Relaxed surfaces of InZr3 (P4/mmm)

Miller indices refer to the conventional cell with roughly a = 3.2 Å, c = 8.8 Å. A slab's termination, or an adsorbate's site, needn't be the most stable one. Unless it was free, the lattice is the bulk crystal's, which may come from another functional.

A (001) slab (2 In and 6 Zr atoms), relaxed in r2SCAN+rVV10 with the first 4 atoms held:
8
Lattice="3.1843 0 0 0 3.1843 0 0 0 30.7317" pbc="T T F"
Zr 0 0 11.986
Zr 1.592 1.592 14.259
In 0 0 16.473
Zr 1.592 1.592 18.687
In 0 0 7.563
Zr 1.592 1.592 9.75
Zr 0 0 20.987
Zr 1.592 1.592 23.102

A (110) slab (7 In and 21 Zr atoms), relaxed in r2SCAN+rVV10:
28
Lattice="4.5033 0 0 0 8.9728 0 0 0 28.5099" pbc="T T F"
In 2.252 0 7.344
Zr 0 2.169 7.569
Zr 0 6.804 7.569
Zr 2.252 4.486 7.698
In 0 0 9.725
Zr 2.252 2.178 9.742
Zr 0 4.486 9.733
Zr 2.252 6.795 9.742
In 2.252 0 12.01
Zr 0 2.221 12
Zr 2.252 4.486 11.998
Zr 0 6.752 12
In 0 0 14.255
Zr 2.252 2.222 14.255
Zr 0 4.486 14.255
Zr 2.252 6.751 14.255
In 2.252 0 16.5
Zr 0 2.221 16.51
Zr 2.252 4.486 16.512
Zr 0 6.752 16.51
In 0 0 18.785
Zr 2.252 2.178 18.768
Zr 0 4.486 18.777
Zr 2.252 6.795 18.768
Zr 2.252 4.486 20.812
Zr 0 2.169 20.941
Zr 0 6.804 20.941
In 2.252 0 21.166

A (102) slab (6 In and 18 Zr atoms), relaxed in r2SCAN+rVV10:
24
Lattice="3.1843 0 0 0 11.0032 0 0 0 28.0176" pbc="T T F"
In 0 7.281 7.369
Zr 0 1.826 7.564
Zr 1.592 4.592 7.599
Zr 1.592 10.039 7.697
Zr 1.592 2.785 10.073
In 0 5.535 10.08
Zr 1.592 8.26 10.094
Zr 0 0.023 10.156
In 0 3.657 12.657
Zr 1.592 6.377 12.667
Zr 0 9.155 12.735
Zr 1.592 0.948 12.78
Zr 1.592 4.47 15.238
Zr 0 7.267 15.283
In 0 1.762 15.361
Zr 1.592 10.044 15.351
Zr 1.592 2.634 17.945
Zr 0 5.396 17.861
Zr 1.592 8.162 17.924
In 0 10.887 17.938
Zr 1.592 6.382 20.321
Zr 1.592 0.827 20.419
Zr 0 3.592 20.454
In 0 9.141 20.649

A (101) slab (10 In and 30 Zr atoms), relaxed in r2SCAN+rVV10:
40
Lattice="3.1843 0 0 0 19.0421 0 0 0 30.0047" pbc="T T F"
Zr 0 4.22 7.685
Zr 1.592 1.637 8.399
Zr 1.592 11.221 8.526
In 0 8.483 8.823
In 0 17.854 8.815
Zr 1.592 5.888 9.716
Zr 1.592 15.201 9.655
Zr 0 3.213 10.575
Zr 0 12.693 10.629
Zr 1.592 0.529 11.192
Zr 1.592 10.021 11.285
In 0 16.897 11.804
In 0 7.409 11.972
Zr 1.592 4.796 12.787
Zr 1.592 14.364 12.784
Zr 0 2.073 13.509
Zr 0 11.673 13.557
Zr 1.592 18.407 14.128
Zr 1.592 8.951 14.244
In 0 6.326 15.002
In 0 15.847 15.002
Zr 1.592 3.701 15.76
Zr 1.592 13.288 15.877
Zr 0 0.979 16.448
Zr 0 10.58 16.496
Zr 1.592 7.856 17.217
Zr 1.592 17.33 17.22
In 0 5.243 18.033
In 0 14.797 18.201
Zr 1.592 2.632 18.72
Zr 1.592 12.123 18.812
Zr 0 9.439 19.43
Zr 0 19.001 19.376
Zr 1.592 6.764 20.289
Zr 1.592 16.493 20.349
In 0 4.169 21.182
In 0 13.841 21.19
Zr 1.592 1.431 21.479
Zr 1.592 11.015 21.606
Zr 0 8.432 22.319

A (100) slab (5 In and 15 Zr atoms), relaxed in r2SCAN+rVV10 with the first 8 atoms held:
20
Lattice="3.1843 0 0 0 8.9728 0 0 0 29.3294" pbc="T T F"
Zr 1.592 2.214 12.276
Zr 1.592 6.759 12.276
In 0 0 13.869
Zr 0 4.486 13.869
Zr 1.592 2.214 15.461
Zr 1.592 6.759 15.461
In 0 0 17.053
Zr 0 4.486 17.053
In 0 0 7.581
Zr 0 4.486 7.626
Zr 1.592 2.255 9.052
Zr 1.592 6.718 9.052
In 0 0 10.669
Zr 0 4.486 10.719
Zr 1.592 2.058 18.697
Zr 1.592 6.915 18.697
Zr 0 4.486 20.01
In 0 0 20.758
Zr 1.592 2.579 21.7
Zr 1.592 6.393 21.7

A (111) slab (14 In and 42 Zr atoms), relaxed in r2SCAN+rVV10:
56
Lattice="9.0066 0 0 2.2516 9.251 0 0 0 30.2875" pbc="T T F"
In 8.991 0.128 7.531
Zr 2.227 2.137 8.225
Zr 6.775 2.159 8.237
Zr 4.522 4.33 8.785
Zr 8.989 4.296 8.815
Zr 2.237 6.625 9.181
Zr 6.772 6.564 9.228
In 4.546 8.64 9.487
In 8.965 8.645 9.512
Zr 4.5 1.513 10.167
Zr 9.011 1.619 10.283
Zr 2.318 3.836 10.77
Zr 6.684 3.805 10.818
Zr 9.019 6.026 11.313
Zr 4.495 6.074 11.317
In 2.247 8.168 11.84
In 6.76 8.145 11.886
Zr 2.272 1.06 12.4
Zr 6.735 1.059 12.398
Zr 9.023 3.271 12.95
Zr 4.485 3.258 12.994
Zr 2.246 5.458 13.538
Zr 6.762 5.451 13.534
In 4.502 7.607 14.05
In 9.009 7.607 14.036
Zr 4.502 0.504 14.582
Zr 9.009 0.499 14.559
Zr 6.779 2.711 15.126
Zr 2.227 2.704 15.161
Zr 4.505 4.911 15.705
Zr 9.005 4.916 15.728
In 6.756 7.058 16.238
In 2.249 7.059 16.251
Zr 9.012 9.207 16.749
Zr 4.497 9.214 16.753
Zr 8.99 2.144 17.338
Zr 4.521 2.157 17.293
Zr 2.272 4.356 17.889
Zr 6.735 4.354 17.888
In 4.499 6.521 18.401
In 9.012 6.498 18.448
Zr 2.239 8.64 18.974
Zr 6.763 8.591 18.971
Zr 2.323 1.609 19.469
Zr 6.688 1.579 19.518
Zr 9.002 3.796 20.005
Zr 4.507 3.902 20.12
In 2.293 6.02 20.776
In 6.712 6.025 20.8
Zr 9.022 8.041 21.107
Zr 4.486 8.102 21.06
Zr 4.484 1.085 21.503
Zr 9.024 1.118 21.472
Zr 2.231 3.255 22.051
Zr 6.779 3.278 22.063
In 9.022 5.286 22.756

A (103) slab (7 In and 21 Zr atoms), relaxed in r2SCAN+rVV10 with the first 12 atoms held:
28
Lattice="3.1843 0 0 0 13.1061 0 0 0 29.7369" pbc="T T F"
In 0 8.464 11.86
Zr 1.592 11.14 12.384
Zr 0 0.75 12.95
Zr 1.592 3.467 13.517
In 0 6.143 14.04
Zr 1.592 8.819 14.564
Zr 0 11.536 15.13
Zr 1.592 1.146 15.697
In 0 3.822 16.22
Zr 1.592 6.498 16.744
Zr 0 9.215 17.31
Zr 1.592 11.931 17.877
In 0 1.072 7.826
Zr 0 6.131 8.227
Zr 1.592 3.625 8.33
Zr 1.592 8.411 9.316
In 0 11.008 9.279
Zr 1.592 0.362 10.319
Zr 0 3.09 10.839
Zr 1.592 5.762 11.167
In 0 1.489 18.382
Zr 1.592 4.191 18.984
Zr 0 6.916 19.433
Zr 1.592 9.598 20.031
In 0 12.299 20.76
Zr 1.592 1.836 20.973
Zr 0 4.611 21.654
Zr 1.592 7.175 22.001

A (201) slab (7 In and 21 Zr atoms), relaxed in r2SCAN+rVV10 with the first 12 atoms held:
28
Lattice="3.1843 0 0 0 18.2259 0 0 0 26.3707" pbc="T T F"
Zr 0 12.696 11.032
Zr 1.592 5.82 11.429
In 0 17.113 11.816
Zr 1.592 10.18 12.203
Zr 0 3.305 12.6
Zr 1.592 14.655 12.997
In 0 7.722 13.384
Zr 1.592 0.789 13.771
Zr 0 12.139 14.168
Zr 1.592 5.264 14.565
In 0 16.557 14.952
Zr 1.592 9.624 15.338
Zr 1.592 1.984 7.755
Zr 1.592 6.077 8.398
In 0 17.584 8.596
Zr 1.592 10.893 9.236
Zr 0 3.794 9.585
Zr 1.592 15.164 9.867
In 0 8.296 9.975
Zr 1.592 1.284 10.679
Zr 0 2.751 15.65
Zr 1.592 14.039 16.175
In 0 7.288 16.682
Zr 1.592 0.267 16.93
Zr 0 11.55 17.172
Zr 1.592 4.636 17.54
In 0 16.029 17.997
Zr 0 2.214 18.677

A (212) slab (8 In and 24 Zr atoms), relaxed in r2SCAN+rVV10:
32
Lattice="7.1203 0 0 1.4241 9.414 0 0 0 24.5191" pbc="T T F"
In 5.691 1.357 7.552
Zr 2.799 6.088 7.714
Zr 5.048 8.313 7.743
Zr 0.675 3.553 7.753
In 2.872 1.724 8.639
Zr 4.967 4.128 8.846
Zr 2.135 8.817 8.792
Zr 7.151 6.383 8.925
In 7.067 2.142 10.257
Zr 2.152 4.427 10.269
Zr 4.247 6.868 10.279
Zr 6.384 9.216 10.251
Zr 2.118 0.286 11.498
In 4.291 2.583 11.533
Zr 1.429 7.303 11.525
Zr 6.402 4.908 11.551
Zr 6.415 0.693 12.968
In 1.405 3.018 12.986
Zr 3.578 5.315 13.021
Zr 5.692 7.712 12.994
Zr 2.874 8.147 14.24
Zr 3.544 1.174 14.25
In 5.75 3.459 14.262
Zr 7.857 5.799 14.268
Zr 7.089 8.632 15.594
Zr 0.729 1.472 15.673
Zr 4.986 6.198 15.728
In 2.824 3.877 15.88
Zr 5.022 2.048 16.766
Zr 2.072 6.702 16.776
Zr 4.321 8.926 16.805
In 7.125 4.244 16.967

A (211) slab (16 In and 48 Zr atoms), relaxed in r2SCAN+rVV10:
64
Lattice="9.5211 0 0 4.26 13.5886 0 0 0 26.2517" pbc="T T F"
Zr 5.303 1.287 7.854
Zr 8.943 5.208 8.069
Zr 11.004 12.205 8.11
In 1.142 2.61 8.154
In 3.21 9.398 8.213
Zr 4.795 6.733 8.654
Zr 6.979 13.543 8.696
Zr 6.395 3.958 9.145
Zr 8.503 10.87 9.108
Zr 8.015 1.247 9.204
Zr 10.109 8.044 9.253
In 4.324 12.103 9.347
In 2.171 5.364 9.379
Zr 3.639 2.662 9.972
Zr 5.749 9.38 9.971
Zr 7.44 6.783 10.159
Zr 9.565 13.42 10.497
Zr 9.043 3.889 10.693
Zr 11.18 10.663 10.701
In 1.076 1.161 10.997
In 3.192 7.948 11.018
Zr 4.762 5.257 11.387
Zr 6.821 12.005 11.408
Zr 6.341 2.467 11.741
Zr 8.492 9.302 11.683
Zr 10.089 6.582 12
Zr 12.268 13.32 12.027
In 2.134 3.853 12.398
In 4.251 10.571 12.434
Zr 5.847 7.897 12.724
Zr 3.648 1.119 12.792
Zr 7.443 5.183 13.027
Zr 9.533 11.882 13.225
Zr 9.068 2.357 13.46
Zr 11.129 9.167 13.528
In 3.204 6.493 13.818
In 5.321 13.211 13.854
Zr 4.708 3.744 14.224
Zr 6.887 10.482 14.252
Zr 6.375 1.009 14.511
Zr 8.484 7.762 14.569
Zr 10.155 5.059 14.844
Zr 12.214 11.807 14.865
In 4.263 9.116 15.234
In 2.119 2.315 15.255
Zr 5.796 6.402 15.551
Zr 7.933 13.175 15.559
Zr 7.411 3.644 15.755
Zr 9.536 10.281 16.092
Zr 9.077 0.813 16.28
Zr 11.227 7.684 16.281
In 3.131 4.961 16.904
In 5.284 11.7 16.873
Zr 4.701 2.228 17.048
Zr 6.867 9.021 16.998
Zr 8.473 6.194 17.144
Zr 10.581 13.107 17.107
Zr 9.997 3.521 17.556
Zr 12.181 10.332 17.597
In 4.245 7.667 18.039
In 2.053 0.866 18.098
Zr 5.972 4.86 18.142
Zr 8.033 11.856 18.183
Zr 7.413 2.189 18.397

A (210) slab (16 In and 48 Zr atoms), relaxed in r2SCAN+rVV10:
64
Lattice="7.1203 0 0 0 17.9455 0 0 0 26.3925" pbc="T T F"
In 0.258 0.055 7.552
Zr 0.013 4.368 7.795
Zr 2.18 2.355 8.364
Zr 2.19 6.434 8.385
Zr 2.288 11.414 8.407
Zr 2.1 15.691 8.374
In 4.211 0.001 8.768
In 4.163 8.944 8.836
Zr 4.339 4.401 9.123
Zr 4.187 13.56 9.247
Zr 6.38 6.747 9.529
Zr 6.378 2.09 9.635
Zr 6.319 11.176 9.585
Zr 6.418 15.926 9.632
In 1.382 8.973 10.055
Zr 1.215 13.516 10.268
In 1.477 0.028 10.393
Zr 1.389 4.427 10.497
Zr 3.546 6.701 11.071
Zr 3.583 11.222 11.056
Zr 3.59 15.791 11.123
Zr 3.567 2.185 11.178
In 5.674 8.946 11.669
Zr 5.708 4.46 11.766
Zr 5.703 13.493 11.808
In 5.696 0.013 11.854
Zr 0.673 11.159 12.33
Zr 0.697 6.777 12.387
Zr 0.711 15.776 12.471
Zr 0.7 2.18 12.552
In 2.832 8.973 13.083
Zr 2.781 13.471 13.058
In 2.865 0 13.309
Zr 2.915 4.499 13.335
Zr 4.996 11.153 13.841
Zr 4.985 6.803 13.921
Zr 5 15.749 14.005
Zr 5.023 2.186 14.063
In 0.001 8.985 14.539
Zr 7.113 4.52 14.584
Zr 7.108 13.432 14.626
In 0.022 17.919 14.723
Zr 2.129 11.158 15.215
Zr 2.113 2.249 15.336
Zr 2.107 6.818 15.27
Zr 2.15 15.674 15.321
Zr 4.307 13.4 15.895
In 4.22 9.001 15.999
Zr 4.481 4.543 16.125
In 4.314 0 16.337
Zr 6.497 2.203 16.807
Zr 6.399 6.953 16.76
Zr 6.439 11.063 16.758
Zr 6.436 15.72 16.864
Zr 1.509 4.587 17.145
Zr 1.357 13.374 17.27
In 1.485 8.974 17.624
In 1.533 17.917 17.556
Zr 3.408 2.441 17.986
Zr 3.596 6.718 18.019
Zr 3.516 11.328 18.029
Zr 3.506 15.406 18.008
Zr 5.684 13.34 18.597
In 5.438 9.028 18.841
